Relaxed structures: Ca2Al2Se5

Biaxial strain was applied to Ca2Al2Se5 in the (0001) plane. Positive strain is tensile. Indices refer to the conventional cell of the ordered crystal (P-3m1). The atoms and the rest of the lattice relaxed, so that the only stress is the imposed one.

Ca2Al2Se5 (P-3m1), +0.5% biaxial strain in the (0001) plane, relaxed in HSE06+D3 (VASP):
{"group": "P-3m1", "cell": {"a": 4.026, "c": 16.77}, "sites": [["Al", "2d", "1/3", "2/3", 0.6607], ["Ca", "2d", "1/3", "2/3", 0.1051], ["Se", "1a", 0, 0, 0], ["Se", "2d", "1/3", "2/3", 0.3976], ["Se", "2d", "1/3", "2/3", 0.7964]]}

Ca2Al2Se5 (P-3m1), +0.5% biaxial strain in the (0001) plane, relaxed in rVV10 (our DFT code):
{"group": "P-3m1", "cell": {"a": 4.08, "c": 16.68}, "sites": [["Al", "2d", "1/3", "2/3", 0.6568], ["Ca", "2d", "1/3", "2/3", 0.1058], ["Se", "1a", 0, 0, 0], ["Se", "2d", "1/3", "2/3", 0.404], ["Se", "2d", "1/3", "2/3", 0.7954]]}

Ca2Al2Se5 (P-3m1), +0.5% biaxial strain in the (0001) plane, relaxed in r2SCAN+D3(BJ) (our DFT code):
{"group": "P-3m1", "cell": {"a": 4.019, "c": 16.599}, "sites": [["Al", "2d", "1/3", "2/3", 0.658], ["Ca", "2d", "1/3", "2/3", 0.1056], ["Se", "1a", 0, 0, 0], ["Se", "2d", "1/3", "2/3", 0.4011], ["Se", "2d", "1/3", "2/3", 0.7951]]}

Ca2Al2Se5 (P-3m1), +1% biaxial strain in the (0001) plane, relaxed in HSE06+D3 (VASP):
{"group": "P-3m1", "cell": {"a": 4.046, "c": 16.702}, "sites": [["Al", "2d", "1/3", "2/3", 0.6602], ["Ca", "2d", "1/3", "2/3", 0.1051], ["Se", "1a", 0, 0, 0], ["Se", "2d", "1/3", "2/3", 0.3978], ["Se", "2d", "1/3", "2/3", 0.7964]]}

Ca2Al2Se5 (P-3m1), +1% biaxial strain in the (0001) plane, relaxed in rVV10 (our DFT code):
{"group": "P-3m1", "cell": {"a": 4.1, "c": 16.617}, "sites": [["Al", "2d", "1/3", "2/3", 0.6564], ["Ca", "2d", "1/3", "2/3", 0.1059], ["Se", "1a", 0, 0, 0], ["Se", "2d", "1/3", "2/3", 0.4042], ["Se", "2d", "1/3", "2/3", 0.7955]]}

Ca2Al2Se5 (P-3m1), +1% biaxial strain in the (0001) plane, relaxed in r2SCAN+D3(BJ) (our DFT code):
{"group": "P-3m1", "cell": {"a": 4.039, "c": 16.54}, "sites": [["Al", "2d", "1/3", "2/3", 0.6576], ["Ca", "2d", "1/3", "2/3", 0.1056], ["Se", "1a", 0, 0, 0], ["Se", "2d", "1/3", "2/3", 0.4012], ["Se", "2d", "1/3", "2/3", 0.7952]]}

Ca2Al2Se5 (P-3m1), +1.5% biaxial strain in the (0001) plane, relaxed in HSE06+D3 (VASP):
{"group": "P-3m1", "cell": {"a": 4.066, "c": 16.64}, "sites": [["Al", "2d", "1/3", "2/3", 0.6597], ["Ca", "2d", "1/3", "2/3", 0.1052], ["Se", "1a", 0, 0, 0], ["Se", "2d", "1/3", "2/3", 0.3979], ["Se", "2d", "1/3", "2/3", 0.7966]]}

Ca2Al2Se5 (P-3m1), +1.5% biaxial strain in the (0001) plane, relaxed in rVV10 (our DFT code):
{"group": "P-3m1", "cell": {"a": 4.12, "c": 16.557}, "sites": [["Al", "2d", "1/3", "2/3", 0.656], ["Ca", "2d", "1/3", "2/3", 0.1059], ["Se", "1a", 0, 0, 0], ["Se", "2d", "1/3", "2/3", 0.4042], ["Se", "2d", "1/3", "2/3", 0.7957]]}

Ca2Al2Se5 (P-3m1), +1.5% biaxial strain in the (0001) plane, relaxed in r2SCAN+D3(BJ) (our DFT code):
{"group": "P-3m1", "cell": {"a": 4.059, "c": 16.482}, "sites": [["Al", "2d", "1/3", "2/3", 0.6572], ["Ca", "2d", "1/3", "2/3", 0.1057], ["Se", "1a", 0, 0, 0], ["Se", "2d", "1/3", "2/3", 0.4012], ["Se", "2d", "1/3", "2/3", 0.7954]]}

Ca2Al2Se5 (P-3m1), +1.5% biaxial strain in the (0001) plane, relaxed in PBEsol+D3(BJ) (VASP):
{"group": "P-3m1", "cell": {"a": 4.003, "c": 16.09}, "sites": [["Al", "2d", "1/3", "2/3", 0.6519], ["Ca", "2d", "1/3", "2/3", 0.1066], ["Se", "1a", 0, 0, 0], ["Se", "2d", "1/3", "2/3", 0.4094], ["Se", "2d", "1/3", "2/3", 0.7934]]}

Ca2Al2Se5 (P-3m1), +1.5% biaxial strain in the (0001) plane, relaxed in LDA (SIESTA):
{"group": "P-3m1", "cell": {"a": 4.024, "c": 16.169}, "sites": [["Al", "2d", "1/3", "2/3", 0.6547], ["Ca", "2d", "1/3", "2/3", 0.1059], ["Se", "1a", 0, 0, 0], ["Se", "2d", "1/3", "2/3", 0.4067], ["Se", "2d", "1/3", "2/3", 0.7962]]}

Ca2Al2Se5 (P-3m1), +1.5% biaxial strain in the (0001) plane, other dimensions held, relaxed in HSE06+D3 (VASP):
{"group": "P-3m1", "cell": {"a": 4.066, "c": 16.833}, "sites": [["Al", "2d", "1/3", "2/3", 0.6629], ["Ca", "2d", "1/3", "2/3", 0.1043], ["Se", "1a", 0, 0, 0], ["Se", "2d", "1/3", "2/3", 0.3944], ["Se", "2d", "1/3", "2/3", 0.7983]]}

Ca2Al2Se5 (P-3m1), +1.5% biaxial strain in the (0001) plane, other dimensions held, relaxed in rVV10 (our DFT code):
{"group": "P-3m1", "cell": {"a": 4.12, "c": 16.734}, "sites": [["Al", "2d", "1/3", "2/3", 0.6583], ["Ca", "2d", "1/3", "2/3", 0.1054], ["Se", "1a", 0, 0, 0], ["Se", "2d", "1/3", "2/3", 0.4018], ["Se", "2d", "1/3", "2/3", 0.7968]]}

Ca2Al2Se5 (P-3m1), +1.5% biaxial strain in the (0001) plane, other dimensions held, relaxed in r2SCAN+D3(BJ) (our DFT code):
{"group": "P-3m1", "cell": {"a": 4.059, "c": 16.655}, "sites": [["Al", "2d", "1/3", "2/3", 0.6598], ["Ca", "2d", "1/3", "2/3", 0.105], ["Se", "1a", 0, 0, 0], ["Se", "2d", "1/3", "2/3", 0.3984], ["Se", "2d", "1/3", "2/3", 0.7967]]}
